Relaxed structures: Al0.4375Ga0.5625As/Hg0.4375Mg0.5625S0.5625Se0.4375 on In0.6875Al0.3125P(110)

Each layer is strained to the substrate's lattice, and an alloy is one quasirandom cell.

Bulk Hg0.4375Mg0.5625S0.5625Se0.4375, strained in its (110) plane (7 Hg, 9 Mg, 9 S and 7 Se atoms), relaxed in r2SCAN+rVV10:
32
Lattice="8.136 0 0 0 11.506 0 0 0 8.4892" pbc="T T T"
Hg 0.02 5.694 0.9
Mg 8.109 0.106 1.046
Hg 4.142 0.239 1.038
Se 6.05 4.109 1.04
S 2.094 4.219 0.994
Se 6.148 10.008 1.006
Hg 4.066 5.875 1.057
Se 2.027 10.12 1.05
Se 8.053 1.404 3.228
Hg 2.033 3.003 3.23
Se 0.025 7.002 3.212
Hg 2.073 8.658 3.236
S 4.102 1.456 3.29
Mg 6.021 2.933 3.305
S 4.07 7.071 3.277
Hg 6.097 8.653 3.269
Mg 4.011 0.078 5.313
S 6.073 4.313 5.321
Mg 4.068 5.724 5.318
S 2.065 10.152 5.301
Mg 0.058 11.479 5.323
S 2.058 4.355 5.42
Mg 8.13 5.639 5.369
Se 6.071 10.103 5.455
S 4.054 1.507 7.297
Mg 6.047 2.878 7.299
S 4.097 7.126 7.329
S 8.082 7.135 7.296
Se 0.024 1.467 7.389
Mg 2.099 2.933 7.414
Mg 6.078 8.509 7.44
Hg 2.03 8.64 7.366

A superlattice of the two layers (14 Al, 32 As, 18 Ga, 14 Hg, 18 Mg, 18 S and 14 Se atoms), relaxed in r2SCAN:
128
Lattice="8.136 0 0 0 11.506 0 0 0 32.8474" pbc="T T T"
Al 4.117 0.105 0.946
As 2.027 4.437 0.941
As 6.11 4.422 0.929
Al 8.135 5.818 0.943
As 6.089 10.164 0.928
Al 8.077 0.072 1.003
Ga 4.072 5.783 0.999
As 2.037 10.299 1.1
As 4.071 1.612 2.898
As 8.13 1.61 2.923
Al 2.032 3.032 2.929
Ga 6.1 3.041 2.941
As 4.073 7.357 2.907
As 8.127 7.356 2.883
Al 6.099 8.787 2.94
Al 2.032 8.75 2.989
Ga 4.07 0.154 4.894
Ga 8.131 0.154 4.914
As 2.031 4.476 4.921
As 6.102 4.482 4.93
Ga 4.067 5.895 4.9
Ga 8.134 5.905 4.887
As 2.034 10.233 4.949
As 6.099 10.231 4.929
As 0 1.605 6.905
As 4.066 1.607 6.886
Ga 2.033 3.033 6.909
Ga 6.1 3.026 6.907
As 0.001 7.359 6.882
As 4.063 7.359 6.888
Al 2.031 8.784 6.926
Ga 6.099 8.777 6.908
Al 8.133 0.148 8.887
Al 4.07 0.153 8.871
As 2.032 4.483 8.907
As 6.103 4.481 8.898
Ga 4.07 5.899 8.87
Al 8.135 5.9 8.859
As 2.036 10.242 8.909
As 6.099 10.238 8.9
As 0 7.371 10.827
As 0.001 1.614 10.864
As 4.067 1.614 10.852
Al 2.034 3.03 10.898
Ga 6.103 3.033 10.894
As 4.069 7.358 10.858
Al 2.036 8.779 10.889
Al 6.1 8.779 10.882
Ga 4.063 0.138 12.823
Ga 0.005 5.915 12.801
Ga 4.065 5.885 12.83
Ga 0.009 0.191 12.869
As 2.023 4.487 12.897
As 6.115 4.496 12.887
As 2.026 10.245 12.876
As 6.113 10.259 12.864
As 4.06 1.662 14.728
As 0.014 7.402 14.737
Ga 6.148 2.945 14.8
As 4.056 7.397 14.75
Ga 6.099 8.74 14.794
Al 2.04 8.783 14.848
As 0.006 1.536 14.899
Ga 1.986 2.978 14.855
Hg 0.027 5.782 16.676
Hg 4.066 5.893 16.78
Hg 4.142 0.308 16.856
S 2.064 4.143 16.87
Se 6.105 9.918 16.938
Se 2.065 9.971 16.936
Se 6.079 4.088 16.967
Mg 8.132 11.465 16.964
Se 8.059 1.244 19.148
Hg 2.048 2.832 19.083
Hg 2.069 8.434 19.149
Hg 6.07 8.391 19.15
S 4.117 1.303 19.235
Mg 6.035 2.776 19.191
Se 0.023 6.802 19.175
S 4.048 6.839 19.196
S 6.075 4.129 21.234
Mg 4.064 5.529 21.247
S 2.059 9.999 21.178
Mg 0.044 11.317 21.244
Mg 4.018 11.414 21.23
S 2.053 4.165 21.319
Mg 8.13 5.45 21.325
Se 6.069 9.923 21.312
S 4.052 1.325 23.226
Mg 6.042 2.7 23.208
S 4.1 6.957 23.24
S 8.083 6.963 23.237
Hg 2.032 8.483 23.235
Se 0.018 1.29 23.315
Mg 2.098 2.749 23.306
Mg 6.083 8.34 23.302
Hg 0.009 5.535 25.345
Se 6.044 3.939 25.438
S 2.088 4.055 25.365
Se 6.148 9.838 25.365
Se 2.025 9.931 25.448
Hg 4.13 0.06 25.461
Hg 4.064 5.712 25.463
Mg 8.117 11.424 25.452
Se 8.06 1.224 27.638
Hg 2.039 2.827 27.577
Hg 6.092 8.469 27.602
S 4.119 1.291 27.72
Mg 6.041 2.764 27.695
Se 0.023 6.822 27.676
S 4.058 6.9 27.694
Hg 2.059 8.497 27.654
S 6.065 4.149 29.71
Mg 4.065 5.579 29.746
S 2.071 9.971 29.729
Mg 0.059 11.274 29.711
Mg 4.015 11.395 29.712
S 2.064 4.181 29.778
Mg 8.13 5.472 29.843
Se 6.071 9.913 29.81
Mg 6.023 2.822 31.749
Se 0.001 1.336 31.775
S 4.063 1.301 31.801
Mg 2.107 2.818 31.786
S 4.098 6.979 31.792
S 8.11 6.988 31.808
Mg 6.09 8.408 31.856
Hg 2.081 8.67 32.006
